Relaxed crystal structures

WOCl4 (I4), relaxed in r2SCAN+D4:
{"group": "I4", "cell": {"a": 8.541, "c": 3.916}, "sites": [["W", "2a", 0, 0, 0], ["O", "2a", 0, 0, 0.4413], ["Cl", "8c", 0.2572, 0.0683, 0.9242]]}

Hg3O2Cl2 (P21/c), relaxed in r2SCAN+D4:
{"group": "P2_1/c", "cell": {"a": 6.284, "b": 6.921, "c": 6.882, "beta": 113.65}, "sites": [["Hg", "2a", 0, 0, 0], ["Hg", "4e", 0.4173, 0.1376, 0.7631], ["O", "4e", 0.3297, 0.1047, 0.0625], ["Cl", "4e", 0.213, 0.6241, 0.9488]]}

Hg5O4Cl2 (P-1), relaxed in r2SCAN+D4:
{"group": "P-1", "cell": {"a": 3.666, "b": 3.784, "c": 17.761, "alpha": 93.56, "beta": 93.87, "gamma": 60.8}, "sites": [["Hg", "1a", 0, 0, 0], ["Hg", "2i", 0.7911, 0.528, 0.1597], ["Hg", "2i", 0.5874, 0.0598, 0.3205], ["O", "2i", 0.2221, 0.2625, 0.0796], ["O", "2i", 0.3636, 0.7928, 0.2403], ["Cl", "2i", 0.8488, 0.3373, 0.4153]]}

Hg9O8Cl2 (P-1), relaxed in r2SCAN+D4:
{"group": "P-1", "cell": {"a": 3.609, "b": 3.732, "c": 29.362, "alpha": 92.09, "beta": 92.39, "gamma": 60.86}, "sites": [["Hg", "1a", 0, 0, 0], ["Hg", "2i", 0.774, 0.5165, 0.0974], ["Hg", "2i", 0.5484, 0.0329, 0.1948], ["Hg", "2i", 0.3246, 0.5493, 0.2923], ["Hg", "2i", 0.1049, 0.071, 0.3904], ["O", "2i", 0.2164, 0.2579, 0.0487], ["O", "2i", 0.3316, 0.7752, 0.1462], ["O", "2i", 0.7657, 0.2903, 0.2435], ["O", "2i", 0.887, 0.8076, 0.3414], ["Cl", "2i", 0.3556, 0.3428, 0.4485]]}

Hg7O6Cl2 (P-1), relaxed in r2SCAN+D4:
{"group": "P-1", "cell": {"a": 3.603, "b": 6.208, "c": 13.585, "alpha": 92.14, "beta": 94.44, "gamma": 71.47}, "sites": [["Hg", "1a", 0, 0, 0], ["Hg", "2i", 0.7835, 0.4969, 0.1168], ["Hg", "2i", 0.561, 0.9965, 0.231], ["Hg", "2i", 0.3331, 0.4815, 0.3516], ["O", "2i", 0.5605, 0.2538, 0.0561], ["O", "2i", 1.0074, 0.7369, 0.1808], ["O", "2i", 0.1091, 0.2533, 0.2801], ["Cl", "2i", 0.5569, 0.7526, 0.4374]]}

Hg7O6Cl2 (P-1), relaxed in r2SCAN+D4:
{"group": "P-1", "cell": {"a": 3.691, "b": 6.048, "c": 13.491, "alpha": 110.42, "beta": 92.44, "gamma": 85.81}, "sites": [["Hg", "1a", 0, 0, 0], ["Hg", "2i", 0.7327, 0.6477, 0.1171], ["Hg", "2i", 0.4828, 0.2982, 0.2455], ["Hg", "2i", 0.2343, 0.9036, 0.3567], ["O", "2i", 0.6962, 0.7245, 0.982], ["O", "2i", 0.7723, 0.5741, 0.2523], ["O", "2i", 0.1801, 1.0253, 0.2326], ["Cl", "2i", 0.2673, 0.7249, 0.4857]]}

Hg7O6Cl2 (C2), relaxed in r2SCAN+D4:
{"group": "C2", "cell": {"a": 6.419, "b": 3.68, "c": 23.628, "beta": 91.96}, "sites": [["Hg", "2a", 0, 0.2446, 0], ["Hg", "4c", 0.8978, 0.8892, 0.1213], ["Hg", "4c", 0.1509, 0.8881, 0.2425], ["Hg", "4c", 0.0488, 0.2576, 0.3646], ["O", "4c", 0.7832, 0.2333, 0.0606], ["O", "4c", 0.0239, 0.5562, 0.1819], ["O", "4c", 0.2669, 0.2294, 0.3033], ["Cl", "4c", 0.8118, 0.2559, 0.4367]]}

Hg7O6Cl2 (P-1), relaxed in r2SCAN+D4:
{"group": "P-1", "cell": {"a": 3.731, "b": 7.161, "c": 10.881, "alpha": 90.78, "beta": 86.42, "gamma": 101.96}, "sites": [["Hg", "1a", 0, 0, 0], ["Hg", "2i", 0.2872, 0.6321, 0.1069], ["Hg", "2i", 0.5196, 0.2632, 0.2379], ["Hg", "2i", 0.7428, 0.8612, 0.3538], ["O", "2i", 1.0124, 0.7252, 0.9704], ["O", "2i", 0.6103, 0.5504, 0.2309], ["O", "2i", 0.4248, 0.9744, 0.2362], ["Cl", "2i", 0.0374, 0.7414, 0.5127]]}

Hg7O6Cl2 (P-1), relaxed in r2SCAN+D4:
{"group": "P-1", "cell": {"a": 3.596, "b": 8.842, "c": 9.456, "alpha": 91.48, "beta": 75.01, "gamma": 77.35}, "sites": [["Hg", "1a", 0, 0, 0], ["Hg", "2i", 0.7386, 0.3747, 0.1167], ["Hg", "2i", 0.4597, 0.7446, 0.2376], ["Hg", "2i", 0.2361, 0.1121, 0.3656], ["O", "2i", 0.5348, 0.1813, 0.0856], ["O", "2i", 0.9312, 0.5666, 0.1578], ["O", "2i", 0.0079, 0.9336, 0.3116], ["Cl", "2i", 0.4114, 0.3293, 0.4506]]}

W3O2Cl14 (P-1), relaxed in r2SCAN+D4:
{"group": "P-1", "cell": {"a": 6.37, "b": 6.395, "c": 11.658, "alpha": 92.6, "beta": 95.95, "gamma": 85.58}, "sites": [["W", "1a", 0, 0, 0], ["W", "2i", 0.2203, 0.1711, 0.298], ["O", "2i", 0.1048, 0.0884, 0.1497], ["Cl", "2i", 0.3115, 0.802, 0.9808], ["Cl", "2i", 0.1354, 0.2817, 0.9257], ["Cl", "2i", 0.3649, 0.2724, 0.4776], ["Cl", "2i", 0.5247, 0.9726, 0.2639], ["Cl", "2i", 0.9082, 0.3639, 0.3238], ["Cl", "2i", 0.3454, 0.4534, 0.2185], ["Cl", "2i", 0.09, 0.8835, 0.3691]]}

As6O5Cl8 (P1), relaxed in r2SCAN+D4:
{"group": "P1", "cell": {"a": 4.307, "b": 7.754, "c": 13.66, "alpha": 83.37, "beta": 95.28, "gamma": 84.75}, "sites": [["As", "1a", 0.1165, 0.1307, 0.9716], ["As", "1a", 0.5687, 0.8013, 0.1015], ["As", "1a", 0.969, -0.0149, 0.2702], ["As", "1a", 0.4238, 0.6759, 0.4112], ["As", "1a", 0.8008, 0.8822, 0.5723], ["As", "1a", 0.2346, 0.5847, 0.7187], ["O", "1a", 0.2186, 0.9513, 0.0665], ["O", "1a", 0.6504, 0.8764, 0.2184], ["O", "1a", 0.0695, 0.8214, 0.3739], ["O", "1a", 0.5004, 0.7541, 0.5277], ["O", "1a", 0.9009, 0.7415, 0.6876], ["Cl", "1a", 0.3015, 0.5886, 0.1649], ["Cl", "1a", 0.6517, 0.15, 0.351], ["Cl", "1a", 0.1648, 0.4628, 0.4768], ["Cl", "1a", 0.4678, 0.059, 0.6368], ["Cl", "1a", -0.0328, 0.3532, 0.7369], ["Cl", "1a", 0.7872, 0.2693, 0.061], ["Cl", "1a", 0.7644, 1.0017, 0.8854], ["Cl", "1a", 0.3013, 0.6157, 0.878]]}

Sb6O5Cl8 (P1), relaxed in r2SCAN+D4:
{"group": "P1", "cell": {"a": 4.274, "b": 7.893, "c": 13.633, "alpha": 82.69, "beta": 87.23, "gamma": 87.88}, "sites": [["Sb", "1a", 0.1165, 0.1307, 0.9716], ["Sb", "1a", 0.5213, 0.7715, 0.1124], ["Sb", "1a", 0.9227, 1.0104, 0.2779], ["Sb", "1a", 0.3573, 0.6757, 0.4255], ["Sb", "1a", 0.7394, 0.9234, 0.5908], ["Sb", "1a", 0.1648, 0.586, 0.7324], ["O", "1a", 0.1671, 0.9385, 0.0785], ["O", "1a", 0.5777, 0.8785, 0.2334], ["O", "1a", -0.0112, 0.8302, 0.3901], ["O", "1a", 0.4038, 0.7852, 0.5454], ["O", "1a", 0.8097, 0.7456, 0.7041], ["Cl", "1a", 0.156, 0.5689, 0.2042], ["Cl", "1a", 0.5363, 0.1625, 0.3774], ["Cl", "1a", 0.0037, 0.469, 0.5206], ["Cl", "1a", 0.3388, 0.0625, 0.6879], ["Cl", "1a", 0.8107, 0.3516, 0.7828], ["Cl", "1a", 0.7067, 0.2614, 0.0744], ["Cl", "1a", 0.7349, -0.0347, 0.9009], ["Cl", "1a", 0.2112, 0.6159, 0.907]]}

As6O5Cl8 (P1), relaxed in r2SCAN:
{"group": "P1", "cell": {"a": 4.4, "b": 7.985, "c": 13.981, "alpha": 83.34, "beta": 96.47, "gamma": 84.24}, "sites": [["As", "1a", 0.1165, 0.1307, 0.9716], ["As", "1a", 0.5699, 0.8081, 0.098], ["As", "1a", 0.9692, 0.9737, 0.2679], ["As", "1a", 0.4242, 0.6731, 0.4075], ["As", "1a", 0.8036, 0.8677, 0.5674], ["As", "1a", 0.2413, 0.5764, 0.7118], ["O", "1a", 0.225, 0.9559, 0.0646], ["O", "1a", 0.6547, 0.8717, 0.2149], ["O", "1a", 0.0708, 0.8123, 0.369], ["O", "1a", 0.5014, 0.7503, 0.5211], ["O", "1a", 0.906, 0.7256, 0.6785], ["Cl", "1a", 0.313, 0.5986, 0.1541], ["Cl", "1a", 0.6628, 0.1346, 0.3462], ["Cl", "1a", 0.1808, 0.4642, 0.471], ["Cl", "1a", 0.4867, 0.0411, 0.632], ["Cl", "1a", 0.9922, 0.3487, 0.7312], ["Cl", "1a", 0.7961, 0.2637, 0.0585], ["Cl", "1a", 0.7718, 0.008, 0.8847], ["Cl", "1a", 0.309, 0.6145, 0.8664]]}
